Relaxed structures from a DFT study of an O vacancy near the interface of amorphous HfO2 on monolayer WSe2

They can include metastable forms and reference structures, such as a clean host or a free molecule. Learned potentials proposed many of the starting structures, and made any amorphous part.

A periodic cell (H8Hf50O103Se32W16, charge +1, net moment 1 μB), relaxed in r2SCAN+rVV10:
209
Lattice="13.1978 0 0 0 11.4296 0 0 0 20.1295" pbc="T T T"
Se 8.613 0.678 1.55
Se 6.924 3.527 1.53
Se 10.278 3.524 1.548
Se 8.588 6.418 1.522
Se 1.965 0.669 1.637
Se 5.259 0.704 1.607
Se 11.911 0.682 1.601
Se 0.341 3.53 1.596
Se 3.596 3.505 1.62
Se 1.965 6.405 1.615
Se 5.22 6.39 1.569
Se 11.909 6.396 1.561
Se 0.339 9.257 1.603
Se 3.585 9.291 1.628
Se 6.941 9.285 1.569
Se 10.265 9.27 1.572
W 8.603 2.593 3.195
W 6.934 5.447 3.176
W 10.244 5.442 3.196
W 5.271 8.323 3.214
W 8.596 8.319 3.207
W 11.885 8.29 3.249
W 6.956 11.185 3.229
W 10.246 11.168 3.246
W 1.964 2.571 3.296
W 5.289 2.611 3.254
W 11.885 2.585 3.26
W 0.316 5.438 3.26
W 3.602 5.426 3.256
W 1.974 8.305 3.286
W 0.329 11.147 3.298
W 3.628 11.168 3.299
Se 6.984 3.569 4.85
Se 5.291 6.401 4.839
Se 8.58 6.396 4.839
Se 5.33 0.714 4.933
Se 8.597 0.71 4.896
Se 11.869 0.688 4.944
Se 0.307 3.548 4.945
Se 3.623 3.533 4.935
Se 10.217 3.558 4.886
Se 1.956 6.386 4.927
Se 11.853 6.386 4.915
Se 3.652 9.243 4.941
Se 6.941 9.261 4.876
Se 10.227 9.252 4.906
Se 1.977 0.669 4.972
Se 0.315 9.233 4.952
H 5.86 6.686 7.056
H 2.865 5.657 7.196
O 5.501 3.425 7.266
H 8.536 7.03 7.337
H 0.423 0.345 7.519
O 0.999 2.062 7.741
O 3.587 6.072 7.689
O 0.183 10.845 7.682
O 11 2.524 7.79
O 6.182 6.318 7.893
O 8.455 7.716 8.014
Hf 6.011 1.717 8.098
O 2.879 9.364 8.175
O 4.081 0.946 8.265
O 8.017 1.352 8.462
O 13.14 5.013 8.486
O 1.09 7.655 8.52
Hf 12.735 3.129 8.588
Hf 5.055 4.705 8.717
O 11.986 8.63 8.907
O 6.085 11.126 8.95
Hf 2.449 1.879 9.061
O 3.23 3.784 9.108
O 10.729 6.373 9.051
Hf 3.038 7.505 9.1
Hf 0.707 9.636 9.079
Hf 9.969 2.022 9.325
Hf 10.066 8.241 9.329
O 5.059 8.504 9.344
Hf 4.128 10.464 9.274
Hf 12.795 6.669 9.548
Hf 6.885 7.479 9.49
O 8.816 3.744 9.617
O 5.859 2.895 9.712
O 9.918 11.221 9.695
O 2.156 11.382 9.776
O 8.172 9.188 9.882
Hf 7.855 11.218 9.894
O 11.867 1.327 10.153
O 0.91 2.92 10.2
O 6.538 5.49 10.186
O 4.107 6.014 10.225
O 11.338 3.618 10.323
Hf 9.972 5.172 10.623
O 1.677 6.23 10.574
O 2.312 9.016 10.606
O 8.863 7.021 10.765
O 13.116 10.552 10.895
Hf 7.351 3.309 11.024
Hf 2.428 4.358 10.964
O 8.41 1.436 11.101
O 3.239 2.108 11.103
O 13.172 8.008 11.184
O 10.552 8.986 11.239
O 4.331 10.747 11.343
Hf 11.239 11.123 11.267
O 11.636 6.041 11.411
O 6.441 7.836 11.602
O 7.104 10.482 11.71
Hf 12.697 2.652 11.751
Hf 1.761 10.953 11.802
Hf 5.274 6.064 11.898
O 8.891 4.324 12.146
Hf 1.774 7.711 12.118
Hf 8.504 8.747 12.098
O 6.334 1.908 12.331
O 0.92 4.232 12.339
Hf 4.433 1.277 12.409
O 3.796 4.674 12.393
O 6.369 4.442 12.517
O 3.868 7.794 12.487
O 0.8 1.206 12.608
O 11.262 1.282 12.598
Hf 11.758 7.642 12.646
Hf 5.332 9.361 12.611
O 9.389 10.635 12.929
O 1.426 9.463 13.149
Hf 7.67 0.504 13.157
O 2.998 0.135 13.335
O 11.814 3.708 13.299
O 0.486 7.06 13.576
O 9.807 8.044 13.555
O 5.626 11.276 13.626
O 11.999 9.48 13.714
O 8.605 2.227 13.827
O 7.213 8.909 13.751
Hf 7.841 4.199 13.943
O 3.723 2.456 13.987
Hf 0.074 5.025 14.078
O 5.282 6.301 14.084
Hf 10.588 2.376 14.182
O 8.018 6.199 14.177
O 11.487 6.175 14.153
Hf 1.904 1.488 14.398
Hf 4.264 4.359 14.422
O 2.687 5.618 14.568
O 4.872 8.997 14.64
O 0.704 3.072 14.723
Hf 10.323 9.943 14.783
O 10.557 0.566 15.1
O 6.214 3.865 15.097
O 9.59 4.225 15.133
Hf 6.696 7.514 15.139
Hf 0.419 9.361 15.073
O 7.641 0.036 15.172
Hf 9.826 6.453 15.187
Hf 3.557 7.315 15.222
O 1.204 11.258 15.412
Hf 5.612 10.752 15.579
O 2.251 8.728 15.774
O 10.17 8.287 16.045
O 11.491 2.645 16.115
O 13.136 5.043 16.121
O 11.974 10.148 16.172
O 5.222 7.098 16.434
O 2.237 2.107 16.459
O 4.164 4.017 16.564
O 8.01 6.774 16.563
O 0.016 7.83 16.551
O 6.005 1.185 16.719
O 6.643 9.381 16.666
Hf 0.286 3.111 16.754
O 3.979 11.114 16.809
O 8.057 2.901 16.925
Hf 11.389 0.554 17.043
Hf 8.194 0.796 17.037
O 10.511 5.681 17.005
O 2.956 6.577 17.026
O 9.529 10.667 16.963
Hf 6.101 3.389 17.091
Hf 9.987 3.703 17.168
Hf 1.908 0.135 17.378
O 0.049 1.145 17.557
Hf 12.487 6.316 17.661
Hf 1.775 8.046 17.811
O 9.919 1.659 17.898
Hf 10.484 9.018 17.921
Hf 3.105 3.155 18.113
O 6.364 5.12 18.13
Hf 4.647 6.425 18.224
O 1.269 3.752 18.329
O 1.343 9.954 18.282
Hf 4.974 0.554 18.461
Hf 7.976 6.432 18.461
O 7.234 0.049 18.625
O 5.114 2.618 18.699
O 8.711 8.416 18.737
Hf 6.891 9.445 18.651
O 3.016 1.155 18.785
O 0.829 6.665 18.828
O 11.355 7.537 18.751
O 11.478 10.656 18.763
O 9.023 4.644 18.875
O 6.315 7.492 18.973
O 3.591 8.056 18.955
H 12.383 10.508 19.083
O 3.456 4.996 19.162
H 2.543 5.349 19.239
H 4.079 8.898 19.191
O 5.098 10.124 19.198
H 8.609 4.031 19.501

A periodic cell (H8Hf50O103Se32W16, charge +2), relaxed in r2SCAN+rVV10:
209
Lattice="13.1978 0 0 0 11.4296 0 0 0 20.1295" pbc="T T T"
Se 8.575 0.653 1.541
Se 6.886 3.502 1.52
Se 10.242 3.497 1.548
Se 8.547 6.39 1.512
Se 1.924 0.644 1.632
Se 5.217 0.681 1.596
Se 11.873 0.658 1.6
Se 0.302 3.505 1.6
Se 3.553 3.482 1.613
Se 1.921 6.381 1.612
Se 5.176 6.362 1.563
Se 11.871 6.371 1.558
Se 0.3 9.233 1.6
Se 10.228 9.247 1.565
Se 3.541 9.264 1.624
Se 6.896 9.26 1.563
W 5.25 2.587 3.243
W 8.563 2.566 3.185
W 6.892 5.421 3.167
W 10.204 5.418 3.191
W 5.228 8.295 3.207
W 8.555 8.293 3.195
W 11.845 8.265 3.243
W 10.206 11.143 3.24
W 6.915 11.162 3.218
W 1.926 2.546 3.293
W 11.847 2.558 3.261
W 0.275 5.415 3.26
W 3.561 5.401 3.251
W 1.932 8.28 3.284
W 0.289 11.122 3.296
W 3.588 11.143 3.291
Se 6.945 3.544 4.837
Se 5.252 6.374 4.833
Se 8.537 6.373 4.83
Se 5.291 0.69 4.922
Se 8.554 0.685 4.888
Se 11.828 0.66 4.942
Se 0.269 3.522 4.944
Se 3.588 3.508 4.931
Se 10.175 3.533 4.881
Se 1.918 6.362 4.926
Se 11.81 6.362 4.911
Se 0.273 9.208 4.949
Se 3.613 9.219 4.935
Se 6.901 9.237 4.865
Se 10.184 9.226 4.897
Se 1.94 0.643 4.967
H 5.876 6.708 7.045
H 2.876 5.656 7.198
O 5.524 3.432 7.27
H 8.569 7.034 7.349
H 0.437 0.372 7.502
O 1.026 2.087 7.739
O 3.599 6.079 7.683
O 0.2 10.87 7.662
O 11.036 2.528 7.81
O 6.198 6.338 7.881
O 8.487 7.717 8.029
Hf 6.047 1.728 8.102
O 2.903 9.374 8.162
O 4.117 0.96 8.262
O 8.055 1.362 8.482
O 13.17 5.038 8.49
O 1.102 7.676 8.51
Hf 12.768 3.156 8.592
Hf 5.077 4.722 8.707
O 12.003 8.654 8.918
O 6.122 11.134 8.947
Hf 2.48 1.894 9.049
O 3.254 3.797 9.105
O 10.758 6.392 9.08
Hf 3.053 7.52 9.084
Hf 0.726 9.661 9.054
Hf 10.007 2.026 9.343
Hf 10.088 8.259 9.348
O 5.077 8.511 9.335
Hf 4.163 10.473 9.254
Hf 6.904 7.493 9.486
O 8.853 3.75 9.633
Hf 12.819 6.693 9.553
O 5.886 2.905 9.716
O 9.952 11.213 9.725
O 2.183 11.389 9.748
O 8.193 9.192 9.896
Hf 7.889 11.224 9.903
O 11.879 1.335 10.201
O 0.935 2.929 10.206
O 6.552 5.513 10.174
O 4.112 6.021 10.226
O 11.375 3.635 10.339
Hf 9.996 5.188 10.642
O 1.689 6.253 10.562
O 2.328 9.028 10.596
O 8.885 7.03 10.796
Hf 2.444 4.382 10.947
O 13.144 10.563 10.883
Hf 7.386 3.309 11.019
O 8.443 1.438 11.117
O 3.261 2.104 11.095
O 13.175 8.016 11.197
O 10.564 8.988 11.271
O 4.376 10.754 11.321
Hf 11.271 11.123 11.301
O 11.648 6.043 11.455
O 6.452 7.848 11.603
O 7.144 10.485 11.729
Hf 12.716 2.678 11.763
Hf 1.792 10.975 11.763
Hf 5.289 6.077 11.888
Hf 1.786 7.728 12.103
Hf 8.525 8.75 12.12
O 8.914 4.332 12.165
O 6.371 1.921 12.34
O 0.924 4.277 12.321
Hf 4.477 1.279 12.381
O 3.81 4.676 12.387
O 6.39 4.459 12.495
O 3.876 7.806 12.504
O 0.833 1.218 12.598
O 11.288 1.295 12.642
Hf 5.352 9.368 12.611
Hf 11.77 7.65 12.666
O 9.415 10.642 12.977
O 1.453 9.493 13.123
Hf 7.697 0.51 13.17
O 3.043 0.131 13.303
O 11.855 3.721 13.349
O 0.503 7.101 13.585
O 9.825 8.053 13.618
O 5.652 11.28 13.629
O 12.01 9.517 13.681
O 8.623 2.245 13.831
O 7.222 8.894 13.765
Hf 7.825 4.206 13.934
O 3.773 2.454 13.975
Hf 0.13 5.059 14.08
O 5.291 6.301 14.081
Hf 10.598 2.394 14.194
O 8.041 6.198 14.22
O 11.523 6.192 14.216
Hf 1.965 1.482 14.354
Hf 4.245 4.374 14.408
O 2.66 5.636 14.538
O 4.887 9.005 14.643
O 0.793 3.096 14.672
Hf 10.365 9.959 14.816
Hf 0.463 9.423 15.009
O 6.184 3.871 15.085
O 9.572 4.23 15.149
O 7.641 0.033 15.192
O 10.511 0.632 15.166
Hf 9.851 6.458 15.227
Hf 3.568 7.334 15.185
Hf 6.717 7.513 15.164
O 1.266 11.288 15.389
Hf 5.616 10.746 15.582
O 2.287 8.767 15.76
O 13.174 5.016 16.144
O 10.246 8.282 16.118
O 12.038 10.261 16.085
O 11.514 2.709 16.244
O 2.273 2.112 16.448
O 5.221 7.088 16.422
O 0.041 7.924 16.479
O 4.134 4.044 16.585
O 8.053 6.763 16.618
O 5.997 1.185 16.739
Hf 0.364 3.065 16.663
O 6.642 9.367 16.679
O 3.987 11.112 16.819
O 8.012 2.877 16.853
Hf 8.185 0.772 17.043
O 10.607 5.566 17.037
O 2.948 6.588 16.98
O 9.549 10.659 16.979
Hf 11.399 0.552 17.075
Hf 6.047 3.37 17.067
Hf 9.86 3.66 17.131
Hf 1.93 0.131 17.367
O 0.068 1.14 17.53
Hf 12.506 6.451 17.525
Hf 1.811 8.085 17.776
O 9.893 1.687 17.92
Hf 10.381 9.011 18.024
Hf 3.074 3.162 18.149
O 6.341 5.091 18.125
Hf 4.611 6.389 18.193
O 1.192 3.697 18.317
O 1.356 9.968 18.29
Hf 4.96 0.557 18.481
Hf 7.916 6.402 18.515
O 7.216 0.019 18.627
O 5.078 2.626 18.699
O 0.821 6.675 18.731
O 11.36 7.545 18.733
Hf 6.823 9.423 18.68
O 2.999 1.158 18.791
O 8.644 8.391 18.82
O 11.488 10.631 18.756
O 9.005 4.6 18.866
O 3.577 8.028 18.945
O 6.254 7.463 18.971
H 12.387 10.458 19.082
O 3.373 5.012 19.154
H 2.467 5.386 19.22
H 4.056 8.866 19.205
O 5.047 10.119 19.206
H 8.619 3.995 19.519

A periodic cell (H8Hf50O103Se32W16), relaxed in r2SCAN+rVV10:
209
Lattice="13.1978 0 0 0 11.4296 0 0 0 20.1295" pbc="T T T"
Se 8.629 0.671 1.545
Se 6.942 3.519 1.529
Se 10.3 3.519 1.527
Se 8.607 6.413 1.518
Se 11.927 6.383 1.549
Se 1.985 0.662 1.631
Se 5.278 0.695 1.606
Se 11.928 0.675 1.593
Se 0.356 3.523 1.578
Se 3.615 3.496 1.613
Se 1.988 6.397 1.607
Se 5.243 6.384 1.565
Se 0.356 9.25 1.595
Se 3.605 9.285 1.622
Se 6.965 9.277 1.562
Se 10.284 9.262 1.567
W 8.629 2.59 3.191
W 11.901 2.582 3.248
W 0.333 5.428 3.248
W 3.622 5.416 3.249
W 6.954 5.439 3.174
W 10.265 5.429 3.187
W 5.293 8.319 3.211
W 8.616 8.312 3.205
W 11.904 8.28 3.244
W 6.974 11.173 3.228
W 10.263 11.161 3.241
W 1.98 2.566 3.289
W 5.306 2.603 3.252
W 1.991 8.298 3.279
W 0.348 11.141 3.291
W 3.646 11.159 3.296
Se 7.003 3.56 4.847
Se 5.309 6.394 4.834
Se 8.602 6.386 4.835
Se 5.347 0.706 4.932
Se 8.615 0.704 4.891
Se 11.888 0.684 4.934
Se 0.322 3.541 4.936
Se 3.637 3.526 4.93
Se 10.241 3.552 4.883
Se 1.974 6.378 4.916
Se 11.873 6.375 4.908
Se 0.332 9.226 4.945
Se 3.668 9.234 4.937
Se 10.249 9.246 4.902
Se 6.962 9.252 4.877
Se 1.994 0.664 4.967
H 5.85 6.684 7.054
H 2.857 5.675 7.186
O 5.488 3.43 7.267
H 8.522 7.035 7.329
H 0.413 0.341 7.53
O 3.575 6.079 7.693
O 0.171 10.843 7.699
O 0.985 2.062 7.751
O 10.987 2.523 7.794
O 6.17 6.32 7.894
O 8.441 7.721 8.008
Hf 5.994 1.721 8.1
O 2.868 9.371 8.181
O 4.062 0.95 8.271
O 7.998 1.354 8.459
O 13.128 5.013 8.491
O 1.081 7.657 8.529
Hf 12.72 3.128 8.598
Hf 5.041 4.708 8.722
O 11.976 8.629 8.908
O 10.717 6.375 9.043
O 6.064 11.133 8.958
Hf 2.434 1.881 9.073
O 3.218 3.786 9.118
Hf 3.028 7.51 9.11
Hf 0.694 9.637 9.1
Hf 9.956 2.026 9.331
Hf 10.054 8.242 9.324
O 5.049 8.513 9.349
Hf 4.107 10.469 9.288
Hf 6.874 7.481 9.491
O 8.801 3.748 9.613
Hf 12.782 6.67 9.553
O 5.847 2.901 9.711
O 9.902 11.228 9.693
O 2.138 11.387 9.793
O 8.16 9.194 9.874
Hf 7.84 11.223 9.893
O 11.851 1.331 10.158
O 0.895 2.925 10.209
O 6.529 5.489 10.186
O 4.104 6.024 10.223
O 11.323 3.62 10.323
Hf 9.96 5.173 10.619
O 1.667 6.229 10.585
O 2.304 9.018 10.607
O 8.849 7.024 10.752
O 13.099 10.558 10.91
Hf 7.338 3.313 11.03
Hf 2.415 4.358 10.979
O 8.399 1.443 11.097
O 3.223 2.108 11.11
O 13.167 8.013 11.183
O 10.541 8.989 11.229
Hf 11.219 11.127 11.273
O 11.625 6.05 11.4
O 4.304 10.752 11.359
O 6.434 7.839 11.599
O 7.086 10.488 11.703
Hf 12.687 2.649 11.765
Hf 1.742 10.968 11.831
Hf 5.267 6.065 11.902
O 8.887 4.326 12.14
Hf 1.766 7.719 12.128
Hf 8.493 8.751 12.09
O 6.314 1.907 12.322
Hf 4.409 1.286 12.432
O 0.923 4.218 12.363
O 3.795 4.676 12.391
O 6.368 4.444 12.519
O 3.862 7.796 12.473
O 0.777 1.215 12.628
O 11.247 1.283 12.603
Hf 11.75 7.646 12.65
Hf 5.319 9.366 12.609
O 9.382 10.642 12.905
Hf 7.658 0.509 13.153
O 1.414 9.465 13.156
O 11.808 3.709 13.301
O 2.974 0.155 13.361
O 9.794 8.045 13.533
O 0.476 7.064 13.579
O 5.615 11.283 13.627
O 7.205 8.925 13.74
O 11.982 9.48 13.724
O 8.588 2.233 13.823
Hf 7.849 4.208 13.949
O 3.699 2.473 13.992
Hf 0.066 5.024 14.102
O 8.007 6.212 14.148
O 11.475 6.178 14.144
O 5.27 6.303 14.077
Hf 10.574 2.385 14.192
Hf 4.266 4.362 14.434
Hf 1.875 1.51 14.45
O 2.683 5.619 14.569
O 4.86 8.996 14.632
O 0.674 3.086 14.792
Hf 10.297 9.959 14.781
O 10.525 0.565 15.106
O 6.222 3.868 15.091
O 9.603 4.244 15.13
Hf 6.68 7.524 15.121
Hf 0.39 9.34 15.103
O 7.658 0.02 15.157
Hf 9.808 6.462 15.174
Hf 3.542 7.311 15.237
O 1.182 11.247 15.429
Hf 5.613 10.751 15.578
O 2.226 8.71 15.774
O 10.156 8.299 16.015
O 11.473 2.627 16.083
O 13.14 5.106 16.128
O 11.948 10.144 16.184
O 5.215 7.105 16.429
O 2.283 2.076 16.465
O 7.986 6.794 16.522
O 4.183 4.02 16.551
O 13.175 7.83 16.6
O 6.651 9.377 16.648
O 6.011 1.169 16.698
O 3.987 11.087 16.815
O 8.074 2.893 16.923
Hf 0.208 3.185 16.851
Hf 8.211 0.804 17.025
O 10.415 5.753 17.036
O 2.954 6.571 17.041
O 9.533 10.662 16.986
Hf 11.386 0.571 17.052
Hf 6.133 3.392 17.089
Hf 10.064 3.74 17.204
Hf 1.901 0.137 17.389
O 0.052 1.162 17.566
Hf 12.448 6.233 17.765
Hf 1.737 8.021 17.817
O 9.926 1.655 17.913
Hf 10.557 9.01 17.882
Hf 3.132 3.131 18.089
O 6.388 5.127 18.109
Hf 4.667 6.436 18.225
O 1.344 9.944 18.286
O 1.325 3.762 18.359
Hf 8.026 6.434 18.417
Hf 4.991 0.535 18.45
O 7.247 0.054 18.612
Hf 6.938 9.443 18.626
O 5.144 2.602 18.685
O 8.754 8.414 18.692
O 3.037 1.138 18.793
O 11.348 7.529 18.801
O 11.51 10.654 18.762
O 9.011 4.63 18.886
O 0.822 6.654 18.87
O 3.598 8.058 18.949
O 6.358 7.492 18.956
H 12.421 10.515 19.068
O 3.515 4.978 19.156
H 2.597 5.311 19.244
H 4.088 8.897 19.18
O 5.14 10.112 19.196
H 8.557 4.013 19.479

A periodic cell (H8Hf50O103Se32W16, charge +2), relaxed in r2SCAN+rVV10:
209
Lattice="13.1978 0 0 0 11.4296 0 0 0 20.1295" pbc="T T T"
Se 8.54 0.648 1.529
Se 6.854 3.499 1.51
Se 10.205 3.491 1.53
Se 8.517 6.381 1.491
Se 11.838 6.364 1.536
Se 10.197 9.246 1.546
Se 1.891 0.639 1.618
Se 5.193 0.677 1.59
Se 11.84 0.652 1.582
Se 0.267 3.494 1.584
Se 3.52 3.466 1.609
Se 1.887 6.372 1.592
Se 5.152 6.362 1.557
Se 0.269 9.228 1.581
Se 3.51 9.256 1.61
Se 6.865 9.251 1.554
W 5.222 2.58 3.236
W 8.531 2.562 3.174
W 11.812 2.552 3.244
W 0.241 5.406 3.241
W 3.53 5.394 3.235
W 6.865 5.417 3.156
W 10.172 5.412 3.173
W 5.197 8.29 3.199
W 8.527 8.285 3.179
W 11.814 8.259 3.223
W 10.173 11.139 3.226
W 6.885 11.154 3.21
W 1.89 2.537 3.283
W 1.899 8.272 3.266
W 0.256 11.115 3.279
W 3.556 11.136 3.275
Se 6.916 3.539 4.828
Se 5.218 6.365 4.818
Se 8.511 6.367 4.817
Se 5.258 0.68 4.911
Se 8.523 0.679 4.877
Se 11.796 0.654 4.926
Se 0.232 3.516 4.929
Se 3.556 3.502 4.92
Se 10.144 3.528 4.866
Se 1.885 6.353 4.908
Se 11.779 6.357 4.891
Se 0.24 9.2 4.931
Se 3.576 9.212 4.92
Se 6.874 9.227 4.854
Se 10.155 9.22 4.878
Se 1.907 0.633 4.953
H 5.825 6.755 6.983
H 2.843 5.641 7.231
O 5.54 3.446 7.289
H 8.591 7.017 7.371
H 0.419 0.363 7.507
O 1.037 2.098 7.734
O 3.575 6.08 7.689
O 0.18 10.867 7.687
O 11.052 2.535 7.796
O 6.152 6.411 7.828
O 8.511 7.693 8.059
Hf 6.065 1.764 8.158
O 2.913 9.397 8.154
O 4.137 0.988 8.295
O 13.179 5.071 8.421
O 1.113 7.684 8.525
O 8.066 1.395 8.556
Hf 12.785 3.195 8.561
Hf 5.093 4.767 8.696
O 11.998 8.633 8.937
Hf 2.481 1.911 9.049
O 6.133 11.15 8.993
O 3.298 3.793 9.124
O 10.764 6.351 9.118
Hf 3.054 7.546 9.069
Hf 0.718 9.663 9.078
Hf 10.064 2.025 9.343
O 5.056 8.538 9.345
Hf 4.147 10.504 9.269
Hf 6.861 7.55 9.446
Hf 10.101 8.217 9.393
Hf 12.837 6.674 9.561
O 5.955 2.986 9.738
O 8.889 3.744 9.71
O 9.98 11.224 9.701
O 2.178 11.406 9.748
O 8.221 9.172 9.918
Hf 7.919 11.21 9.923
O 6.513 5.649 10.11
O 11.927 1.331 10.189
O 0.95 2.998 10.183
O 11.421 3.626 10.311
O 4.061 6.015 10.261
O 1.635 6.206 10.605
O 2.341 9.033 10.579
Hf 10.057 5.165 10.706
O 8.963 6.998 10.917
O 13.166 10.574 10.898
Hf 2.511 4.378 10.976
O 3.217 2.103 11.106
Hf 7.466 3.175 11.068
O 8.529 1.37 11.193
O 13.184 8.051 11.188
O 10.555 9.033 11.301
Hf 11.297 11.136 11.28
O 11.738 6.018 11.445
O 4.311 10.765 11.353
O 6.462 7.871 11.6
O 7.155 10.468 11.726
Hf 12.81 2.672 11.763
Hf 1.82 10.995 11.786
Hf 5.314 6.083 11.873
Hf 1.789 7.727 12.082
Hf 8.521 8.722 12.137
O 6.311 1.821 12.205
O 9.169 4.129 12.318
Hf 4.413 1.315 12.43
O 1.075 4.143 12.434
O 6.577 4.497 12.373
O 3.935 4.611 12.399
O 3.881 7.797 12.493
O 0.799 1.205 12.639
O 11.243 1.308 12.619
Hf 5.337 9.379 12.604
Hf 11.814 7.626 12.678
O 1.476 9.499 13.129
O 9.422 10.693 13.114
Hf 7.636 0.475 13.199
O 11.902 3.814 13.241
O 2.991 0.191 13.347
O 0.533 7.019 13.509
O 9.848 8.082 13.646
O 5.604 11.287 13.635
O 12.06 9.438 13.683
O 8.34 2.276 13.835
Hf 10.351 2.678 13.771
O 7.21 8.943 13.759
O 3.725 2.496 14.026
Hf 7.749 4.288 13.979
Hf 0.173 5.04 14.129
O 5.288 6.272 14.052
O 8.009 6.285 14.152
O 11.557 6.222 14.258
Hf 1.916 1.57 14.445
Hf 4.188 4.406 14.467
O 2.605 5.637 14.528
O 4.873 9.005 14.623
Hf 10.394 9.923 14.799
O 0.618 3.05 14.851
O 6.123 3.86 15.048
Hf 0.48 9.606 14.99
O 9.574 4.347 15.055
Hf 6.686 7.566 15.147
O 7.608 0.01 15.195
Hf 9.821 6.493 15.191
Hf 3.528 7.359 15.165
O 1.425 11.335 15.46
O 10.589 1.912 15.571
Hf 5.609 10.756 15.598
O 2.265 8.776 15.735
O 12.019 10.799 15.714
O 10.359 8.329 16.145
O 0.027 5.131 16.19
O 5.186 7.094 16.368
O 13.149 8.196 16.445
O 2.368 2.198 16.529
O 8.057 6.861 16.56
O 6.004 1.205 16.735
O 4.192 4.16 16.667
O 6.603 9.334 16.662
O 9.694 10.797 16.705
O 8.028 2.882 16.762
Hf 0.43 3.229 16.925
O 4.042 11.107 16.874
Hf 8.197 0.813 17.021
Hf 6.102 3.37 17.05
O 10.523 5.65 16.981
O 2.914 6.599 16.96
Hf 9.949 3.627 17.052
Hf 11.438 0.815 17.171
Hf 2.004 0.182 17.443
Hf 12.364 6.643 17.384
O 0.194 1.147 17.534
O 11.762 3.046 17.555
Hf 1.782 8.115 17.742
O 6.412 5.114 18.043
Hf 10.296 9.125 18.029
O 9.753 1.627 18.056
Hf 4.62 6.366 18.131
Hf 3.202 3.167 18.226
O 1.412 9.997 18.325
Hf 5.04 0.565 18.517
O 1.381 3.768 18.524
Hf 7.966 6.392 18.451
O 0.664 6.766 18.612
O 11.557 10.664 18.631
O 7.247 11.375 18.57
O 5.21 2.637 18.727
O 11.269 7.669 18.715
Hf 6.747 9.375 18.675
O 9.023 4.586 18.772
O 8.599 8.443 18.806
O 3.105 1.177 18.866
O 6.26 7.409 18.948
O 3.565 8.003 18.904
H 12.451 10.449 18.951
O 3.537 5.019 19.24
H 4.006 8.829 19.227
O 5.031 10.133 19.26
H 8.666 3.953 19.414
H 2.63 5.325 19.428
